Relaxed structures from a DFT study of the aqueous equilibrium N2H6²⁺ ⇌ N2H5⁺ + H⁺; ligand, in any protonation state: hydrazine

They can include metastable forms and fragments. Learned potentials proposed many of the starting structures.

A dissolved species (6 H and 2 N atoms, charge +2, singlet), relaxed in B3LYP-D4 in a continuum of water:
8
pbc="F F F"
N -0.428 -0.572 -0.04
N 0.428 0.572 0.04
H -1.256 -0.439 0.572
H 0.086 -1.42 0.268
H -0.086 1.42 -0.268
H 0.747 0.709 1.018
H -0.747 -0.709 -1.018
H 1.256 0.439 -0.572

A dissolved species with 12 outer waters (30 H, 2 N and 12 O atoms, charge +2, singlet), relaxed in B3LYP-D4 in a continuum of water:
44
pbc="F F F"
N -1.128 0.327 0.871
N -0.08 1.26 1.16
H -2.034 0.683 1.257
H -0.876 -0.627 1.259
H -0.437 2.229 0.942
H 0.197 1.182 2.18
H -1.24 0.273 -0.183
H 0.769 0.997 0.575
O -4.084 0.568 -1.295
H -4.563 -0.275 -1.292
H -3.17 0.342 -1.573
O 0.743 -1.382 -2.035
H 1.164 -1.636 -2.89
H 0.495 -2.223 -1.574
O 1.933 -2.077 -4.427
H 1.347 -1.961 -5.191
H 2.711 -1.534 -4.634
O 2.249 -1.108 2.179
H 2.328 -0.673 1.292
H 3.054 -1.632 2.306
O -1.338 0.287 -1.86
H -1.049 1.142 -2.217
H -0.594 -0.349 -2.052
O 0.026 -3.567 -0.559
H -0.132 -3.123 0.309
H -0.833 -3.937 -0.813
O 0.92 0.796 3.675
H 0.31 0.373 4.299
H 1.483 0.065 3.327
O 2.014 0.191 -0.2
H 2.726 0.739 -0.608
H 1.639 -0.381 -0.917
O -0.234 -2.109 1.774
H -0.636 -2.497 2.567
H 0.696 -1.871 2.022
O -1.54 3.544 0.598
H -1.464 4.293 1.209
H -2.386 3.099 0.832
O 3.995 1.717 -1.337
H 3.851 2.671 -1.231
H 4.87 1.56 -0.948
O -3.541 1.675 1.138
H -3.885 1.285 0.293
H -4.278 1.664 1.767

A dissolved species with 12 outer waters (30 H, 2 N and 12 O atoms, charge +2, singlet), relaxed in B3LYP-D4 in a continuum of water:
44
pbc="F F F"
N -0.113 -0.761 0.39
N 0.688 0.423 0.257
H -0.994 -0.537 0.938
H 0.448 -1.477 0.924
H 0.082 1.226 -0.123
H 1.1 0.652 1.194
H -0.334 -1.119 -0.586
H 1.454 0.216 -0.43
O -0.906 2.3 -0.808
H -0.534 3.215 -0.84
H -1.747 2.351 -0.283
O -0.794 0.644 4.096
H 0.124 0.591 3.736
H -0.915 1.572 4.349
O 1.665 0.335 2.879
H 1.846 -0.626 2.751
H 2.487 0.727 3.211
O -1.391 -3.639 -3.375
H -2.213 -3.916 -2.939
H -0.809 -4.412 -3.308
O 2.313 -0.681 -1.748
H 2.786 -0.186 -2.435
H 1.487 -1.025 -2.168
O -1.278 0.977 -3.185
H -1.198 1.514 -2.357
H -2.219 1 -3.413
O -0.274 -1.38 -2.26
H -0.708 -0.594 -2.679
H -0.687 -2.187 -2.65
O 1.694 -2.232 1.902
H 1.51 -3.077 2.339
H 2.423 -2.402 1.246
O -3.138 2.242 0.732
H -3.955 2.077 0.238
H -2.937 1.394 1.196
O 3.587 -2.4 -0.012
H 3.181 -1.836 -0.712
H 3.713 -3.269 -0.424
O 0.12 4.846 -0.916
H 0.817 4.95 -1.582
H 0.539 5.115 -0.083
O -2.254 -0.055 1.953
H -1.785 0.197 2.797
H -2.88 -0.757 2.189

A dissolved species with 12 outer waters (30 H, 2 N and 12 O atoms, charge +2, singlet), relaxed in B3LYP-D4 in a continuum of water:
44
pbc="F F F"
N -0.363 0.174 -0.16
N 0.707 1.127 -0.15
H -1.057 0.382 0.613
H 0.054 -0.801 -0.007
H 0.322 2.107 -0.121
H 1.287 0.986 0.723
H -0.807 0.16 -1.112
H 1.279 0.987 -1.022
O -1.994 0.576 2.012
H -1.906 -0.266 2.539
H -2.944 0.741 1.913
O 1.738 0.367 -2.616
H 2.123 0.948 -3.289
H 0.837 0.114 -2.938
O -0.269 3.69 0.281
H -1.161 3.91 -0.033
H 0.291 4.429 -0.006
O -0.88 -0.371 -2.813
H -1.596 -0.12 -3.443
H -0.966 -1.34 -2.645
O 1.168 -1.772 2.826
H 1.471 -0.832 2.757
H 1.788 -2.214 3.426
O -0.859 -3.005 -1.979
H -0.362 -2.868 -1.143
H -1.714 -3.373 -1.708
O -1.51 -1.664 3.423
H -0.542 -1.776 3.252
H -1.925 -2.461 3.06
O 0.794 -2.249 0.153
H 1.657 -2.126 -0.321
H 0.997 -2.243 1.118
O -0.231 2.525 2.904
H -0.935 1.869 2.693
H -0.2 3.082 2.1
O 1.802 0.842 2.359
H 2.678 1.192 2.583
H 1.137 1.5 2.705
O 2.993 -1.769 -1.379
H 2.641 -0.994 -1.877
H 3.769 -1.433 -0.906
O -2.858 0.346 -4.6
H -2.715 1.23 -4.974
H -3.74 0.394 -4.197
